Relaxed structures from a DFT study of these cases:
- V on Ru's site in RuAl (Pm-3m)
- V on Al's site in RuAl (Pm-3m)

They can include metastable forms and reference structures, such as a clean host or a free molecule. Learned potentials proposed many of the starting structures, and made any amorphous part.

A periodic cell (Al108Ru107V), relaxed in r2SCAN:
216
Lattice="8.9509 8.9509 8.9509 -8.9509 8.9509 -8.9509 -8.9509 -8.9509 8.9509" pbc="T T T"
V -8.817 8.951 -8.817
Ru -8.937 8.951 -6.187
Ru -8.96 5.957 -5.958
Ru -5.964 8.951 -5.964
Ru -11.955 5.945 -5.945
Ru -5.925 5.925 -5.925
Al -10.441 4.465 -4.467
Al -7.468 4.466 -4.467
Al -4.457 4.458 -4.457
Al -7.466 7.463 -4.491
Al -4.466 7.468 -4.466
Al -4.466 10.434 -4.466
Ru -11.937 2.978 -2.979
Ru -8.953 2.976 -2.976
Ru -5.969 2.978 -2.979
Ru -2.986 2.988 -2.986
Ru -8.952 5.971 -2.985
Ru -5.969 5.968 -2.986
Ru -2.978 5.968 -2.978
Ru -5.973 8.951 -2.986
Ru -2.975 8.951 -2.975
Ru -2.978 11.934 -2.978
Ru -2.986 14.914 -2.986
Al -10.448 1.486 -1.487
Al -7.458 1.487 -1.487
Al -10.444 4.475 -1.493
Al -7.461 4.477 -1.494
Al -4.481 4.48 -1.493
Al -1.479 4.464 -1.479
Al -7.462 7.462 -1.497
Al -4.477 7.461 -1.494
Al -1.487 7.457 -1.487
Al -4.477 10.441 -1.494
Al -1.487 10.445 -1.487
Al -1.479 13.437 -1.479
Ru -15.138 0 0.014
Ru -11.953 0 0.002
Ru -8.951 0 0.002
Ru -5.966 0 0.002
Ru -2.913 0 0.007
Ru 0.009 2.87 0.009
Ru -11.936 2.979 -0.001
Ru -8.951 2.984 0
Ru -5.97 2.984 -0.001
Ru -2.995 2.993 -0.01
Ru -8.951 5.967 0
Ru -5.971 5.971 -0.001
Ru -2.984 5.969 -0.001
Ru 0.002 5.961 0.002
Ru -5.967 8.951 0
Ru -2.984 8.951 0
Ru 0.001 8.951 0.001
Ru -2.984 11.933 -0.001
Ru 0.002 11.94 0.002
Ru 0.009 15.032 0.009
Al -10.448 -1.489 1.489
Al -7.458 -1.49 1.49
Al -13.442 1.488 1.485
Al -10.448 1.489 1.489
Al -7.458 1.49 1.49
Al -4.472 1.491 1.487
Al -1.581 1.569 1.536
Al -10.445 4.474 1.49
Al -7.46 4.475 1.491
Al -4.48 4.479 1.487
Al -1.488 4.468 1.482
Al 1.49 4.474 1.49
Al -7.461 7.461 1.493
Al -4.476 7.46 1.492
Al -1.489 7.457 1.489
Al 1.491 7.457 1.491
Al -4.476 10.442 1.492
Al -1.489 10.445 1.489
Al 1.491 10.445 1.491
Al -1.488 13.434 1.482
Al 1.49 13.428 1.49
Al 1.598 1.634 1.598
Al 1.598 16.268 1.598
Ru -11.936 -2.983 2.982
Ru -8.952 -2.98 2.98
Ru -5.969 -2.983 2.982
Ru -11.936 0 2.978
Ru -8.951 0 2.984
Ru -5.969 0 2.983
Ru -2.989 0 2.985
Ru -11.936 2.983 2.982
Ru -8.952 2.98 2.98
Ru -5.969 2.983 2.982
Ru -3.004 3.006 3.006
Ru -0.009 2.994 2.993
Ru 3.026 3.026 3.026
Ru -8.952 5.967 2.981
Ru -5.969 5.968 2.982
Ru -2.982 5.969 2.981
Ru -0.002 5.969 2.983
Ru 2.985 5.969 2.985
Ru -8.949 8.951 2.985
Ru -5.968 8.951 2.982
Ru -2.979 8.951 2.979
Ru 0 8.951 2.985
Ru 2.983 8.951 2.983
Ru -2.982 11.933 2.981
Ru -0.002 11.932 2.983
Ru 2.985 11.933 2.985
Al -10.444 -4.47 4.47
Al -7.464 -4.472 4.471
Al -4.475 -4.475 4.476
Al -10.445 -1.49 4.474
Al -7.459 -1.491 4.475
Al -4.48 -1.487 4.478
Al -1.482 -1.478 4.455
Al -10.445 1.49 4.474
Al -7.459 1.491 4.475
Al -4.48 1.487 4.478
Al -1.482 1.478 4.455
Al 1.485 1.488 4.46
Al -10.444 4.47 4.47
Al -7.464 4.472 4.471
Al -4.475 4.475 4.476
Al -1.49 4.486 4.484
Al 1.483 4.485 4.484
Al 4.493 4.493 4.493
Al -7.464 7.46 4.479
Al -4.472 7.464 4.471
Al -1.494 7.46 4.477
Al 1.49 7.458 4.475
Al 4.476 7.461 4.476
Al -4.472 10.438 4.471
Al -1.494 10.442 4.477
Al 1.49 10.443 4.475
Al 4.476 10.441 4.476
Ru -5.945 -5.945 5.947
Ru 0.002 0 5.949
Ru -5.945 5.945 5.947
Ru -8.952 -2.982 5.967
Ru -5.97 -2.982 5.969
Ru -2.979 -2.978 5.964
Ru -8.951 0 5.966
Ru -5.971 0 5.972
Ru -2.979 0 5.964
Ru -8.952 2.982 5.967
Ru -5.97 2.982 5.969
Ru -2.979 2.978 5.964
Ru -0.001 2.979 5.966
Ru 2.982 2.983 5.965
Ru -8.961 5.958 5.956
Ru -2.986 5.973 5.972
Ru -0.002 5.975 5.975
Ru 2.982 5.973 5.972
Ru -8.944 8.951 6.038
Ru -5.966 8.951 5.962
Ru -2.987 8.951 5.972
Ru -0.001 8.951 5.967
Ru 2.981 8.951 5.967
Ru 5.964 8.951 5.964
Al -7.415 7.381 7.37
Al 7.429 7.439 7.429
Al 7.429 10.463 7.429
Al -7.469 -4.483 7.463
Al -4.467 -4.465 7.461
Al -7.462 -1.494 7.462
Al -4.474 -1.491 7.457
Al -1.487 -1.486 7.454
Al -7.462 1.494 7.462
Al -4.474 1.491 7.457
Al -1.487 1.486 7.454
Al 1.489 1.489 7.454
Al -7.469 4.483 7.463
Al -4.467 4.465 7.461
Al -1.493 4.475 7.458
Al 1.49 4.474 7.457
Al 4.47 4.47 7.458
Al -4.496 7.472 7.469
Al -1.497 7.464 7.464
Al 1.493 7.464 7.464
Al 4.482 7.469 7.466
Al -4.496 10.429 7.469
Al 4.482 10.433 7.466
Ru -5.958 -5.957 8.942
Ru -5.968 -2.981 8.949
Ru -2.976 -2.976 8.949
Ru -5.968 2.981 8.949
Ru -2.976 2.976 8.949
Ru 2.98 2.98 8.949
Ru -5.958 5.957 8.942
Ru -2.985 5.971 8.949
Ru 2.981 5.967 8.95
Ru 5.956 5.958 8.941
Ru -5.966 0 8.951
Ru -2.984 0 8.95
Ru 0.002 0 8.951
Ru 0 2.984 8.951
Ru 0 5.967 8.951
Al -4.467 -4.466 10.434
Al -4.476 -1.492 10.441
Al -1.487 -1.487 10.444
Al -4.476 1.492 10.441
Al -1.487 1.487 10.444
Al 1.49 1.49 10.444
Al -4.467 4.466 10.434
Al -1.494 4.477 10.441
Al 1.491 4.475 10.442
Al 4.471 4.472 10.438
Al -4.491 7.463 10.436
Al 4.479 7.46 10.438
Al 7.37 7.381 10.487
Ru -2.979 -2.978 11.933
Ru -2.984 0 11.932
Ru -2.979 2.978 11.933
Ru -0.001 2.984 11.932
Ru 2.982 2.983 11.933
Al -1.485 -1.482 13.433
Al -1.485 1.482 13.433
Al 1.487 1.491 13.43
Ru -0.01 2.993 14.907
Al 1.536 1.569 16.321

A periodic cell (Al107Ru108V), relaxed in r2SCAN:
216
Lattice="8.9509 8.9509 8.9509 -8.9509 8.9509 -8.9509 -8.9509 -8.9509 8.9509" pbc="T T T"
Ru -8.952 5.974 -5.966
Ru -5.966 5.974 -5.966
Ru -5.976 8.96 -5.976
Al -10.442 4.476 -4.476
Al -7.459 4.478 -4.477
Al -4.476 4.476 -4.476
Al -7.459 7.457 -4.473
Al -4.469 7.452 -4.469
Al -4.473 10.443 -4.473
Ru -11.933 2.984 -2.985
Ru -8.951 2.983 -2.984
Ru -5.968 2.983 -2.984
Ru -2.985 2.984 -2.985
Ru -8.951 5.966 -2.982
Ru -5.967 5.966 -2.982
Ru -2.984 5.967 -2.984
Ru -5.966 8.95 -2.99
Ru -2.982 8.951 -2.982
Ru -2.982 11.934 -2.982
Al -10.445 1.492 -1.49
Al -7.459 1.492 -1.492
Al -4.473 1.492 -1.49
Al -10.443 4.475 -1.491
Al -7.459 4.474 -1.491
Al -4.475 4.475 -1.491
Al -1.499 4.482 -1.499
Al -7.459 7.461 -1.494
Al -4.476 7.46 -1.492
Al -1.491 7.459 -1.491
Al -4.477 10.443 -1.494
Al -1.491 10.443 -1.491
Al -1.491 13.427 -1.491
Ru -14.927 0.009 0.009
Ru -11.941 -0.001 -0.001
Ru -8.952 0.001 0.001
Ru -5.966 0.001 0.001
Ru -2.977 -0.001 -0.001
Ru 0.009 0.009 0.009
Ru -11.941 2.985 -0.001
Ru -8.952 2.983 0.001
Ru -5.966 2.983 0.001
Ru -2.977 2.985 -0.001
Ru 0.009 2.975 0.009
Ru -8.951 5.967 0
Ru -5.968 5.967 0
Ru -2.985 5.969 0
Ru -0.001 5.961 -0.001
Ru -5.968 8.952 -0.001
Ru -2.984 8.951 0
Ru 0.001 8.95 0.001
Ru -2.984 11.934 0
Ru 0.001 11.935 0.001
Ru -0.001 14.925 -0.001
Al -10.445 -1.49 1.492
Al -7.459 -1.492 1.492
Al -4.473 -1.49 1.492
Al -13.422 1.492 1.492
Al -10.446 1.492 1.492
Al -7.459 1.492 1.492
Al -4.473 1.492 1.492
Al -1.497 1.492 1.492
V 1.492 1.492 1.492
Al -10.445 4.474 1.492
Al -7.459 4.476 1.492
Al -4.473 4.474 1.492
Al -1.494 4.478 1.492
Al 1.492 4.48 1.492
Al -7.459 7.459 1.492
Al -4.477 7.46 1.492
Al -1.49 7.457 1.492
Al 1.492 7.456 1.492
Al -4.475 10.443 1.492
Al -1.492 10.443 1.492
Al 1.492 10.443 1.492
Al -1.49 13.429 1.492
Al 1.492 13.429 1.492
Al 1.492 16.405 1.492
Ru -11.933 -2.985 2.984
Ru -8.951 -2.984 2.983
Ru -5.968 -2.984 2.983
Ru -2.985 -2.985 2.984
Ru -11.941 -0.001 2.985
Ru -8.952 0.001 2.983
Ru -5.966 0.001 2.983
Ru -2.977 -0.001 2.985
Ru 0.009 0.009 2.975
Ru -11.941 2.985 2.985
Ru -8.952 2.983 2.983
Ru -5.966 2.983 2.983
Ru -2.977 2.985 2.985
Ru 0.009 2.975 2.975
Ru 2.975 2.975 2.975
Ru -8.951 5.967 2.983
Ru -5.968 5.967 2.983
Ru -2.985 5.969 2.984
Ru -0.001 5.961 2.985
Ru 2.985 5.961 2.985
Ru -5.968 8.952 2.985
Ru -2.984 8.951 2.983
Ru 0.001 8.95 2.983
Ru 2.983 8.95 2.983
Ru -2.984 11.934 2.983
Ru 0.001 11.935 2.983
Ru 2.983 11.935 2.983
Al -10.442 -4.476 4.476
Al -7.459 -4.477 4.478
Al -4.476 -4.476 4.476
Al -10.443 -1.491 4.475
Al -7.459 -1.491 4.474
Al -4.475 -1.491 4.475
Al -1.499 -1.499 4.482
Al -10.445 1.492 4.474
Al -7.459 1.492 4.476
Al -4.473 1.492 4.474
Al -1.494 1.492 4.478
Al 1.492 1.492 4.48
Al -10.443 4.475 4.475
Al -7.459 4.474 4.474
Al -4.475 4.475 4.475
Al -1.499 4.482 4.482
Al 1.492 4.478 4.478
Al 4.482 4.482 4.482
Al -7.459 7.461 4.478
Al -4.476 7.46 4.476
Al -1.491 7.459 4.475
Al 1.492 7.457 4.474
Al 4.475 7.459 4.475
Al -4.477 10.443 4.478
Al -1.491 10.443 4.474
Al 1.492 10.443 4.476
Al 4.474 10.443 4.474
Ru -8.952 -5.966 5.974
Ru -5.966 -5.966 5.974
Ru -8.951 -2.982 5.966
Ru -5.967 -2.982 5.966
Ru -2.984 -2.984 5.967
Ru -8.951 0 5.967
Ru -5.968 0 5.967
Ru -2.985 0 5.969
Ru -0.001 -0.001 5.961
Ru -8.951 2.983 5.967
Ru -5.968 2.983 5.967
Ru -2.985 2.984 5.969
Ru -0.001 2.985 5.961
Ru 2.985 2.985 5.961
Ru -8.951 5.966 5.966
Ru -5.967 5.966 5.966
Ru -2.984 5.967 5.967
Ru 0 5.969 5.969
Ru 2.984 5.969 5.969
Ru 5.967 5.967 5.967
Ru -5.966 8.95 5.974
Ru -2.982 8.951 5.966
Ru 0 8.951 5.967
Ru 2.983 8.951 5.967
Ru 5.966 8.951 5.966
Al -7.459 -4.473 7.457
Al -4.469 -4.469 7.452
Al -7.459 -1.494 7.461
Al -4.476 -1.492 7.46
Al -1.491 -1.491 7.459
Al -7.459 1.492 7.459
Al -4.477 1.492 7.46
Al -1.49 1.492 7.457
Al 1.492 1.492 7.456
Al -7.459 4.478 7.461
Al -4.476 4.476 7.46
Al -1.491 4.475 7.459
Al 1.492 4.474 7.457
Al 4.475 4.475 7.459
Al -7.459 7.457 7.457
Al -4.469 7.452 7.452
Al -1.492 7.46 7.46
Al 1.492 7.46 7.46
Al 4.476 7.46 7.46
Al 7.452 7.452 7.452
Al -4.473 10.443 7.457
Al 7.457 10.443 7.457
Ru -5.976 -5.976 8.96
Ru -5.966 -2.99 8.95
Ru -2.982 -2.982 8.951
Ru -5.968 -0.001 8.952
Ru -2.984 0 8.951
Ru 0.001 0.001 8.95
Ru -5.968 2.985 8.952
Ru -2.984 2.983 8.951
Ru 0.001 2.983 8.95
Ru 2.983 2.983 8.95
Ru -5.966 5.974 8.95
Ru -2.982 5.966 8.951
Ru 0 5.967 8.951
Ru 2.983 5.967 8.951
Ru 5.966 5.966 8.951
Al -4.473 -4.473 10.443
Al -4.477 -1.494 10.443
Al -1.491 -1.491 10.443
Al -4.475 1.492 10.443
Al -1.492 1.492 10.443
Al 1.492 1.492 10.443
Al -4.477 4.478 10.443
Al -1.491 4.474 10.443
Al 1.492 4.476 10.443
Al 4.474 4.474 10.443
Al -4.473 7.457 10.443
Al 7.457 7.457 10.443
Ru -2.982 -2.982 11.934
Ru -2.984 0 11.934
Ru 0.001 0.001 11.935
Ru -2.984 2.983 11.934
Ru 0.001 2.983 11.935
Ru 2.983 2.983 11.935
Al -1.491 -1.491 13.427
Al -1.49 1.492 13.429
Al 1.492 1.492 13.429
Ru -0.001 -0.001 14.925
Al 1.492 1.492 16.405
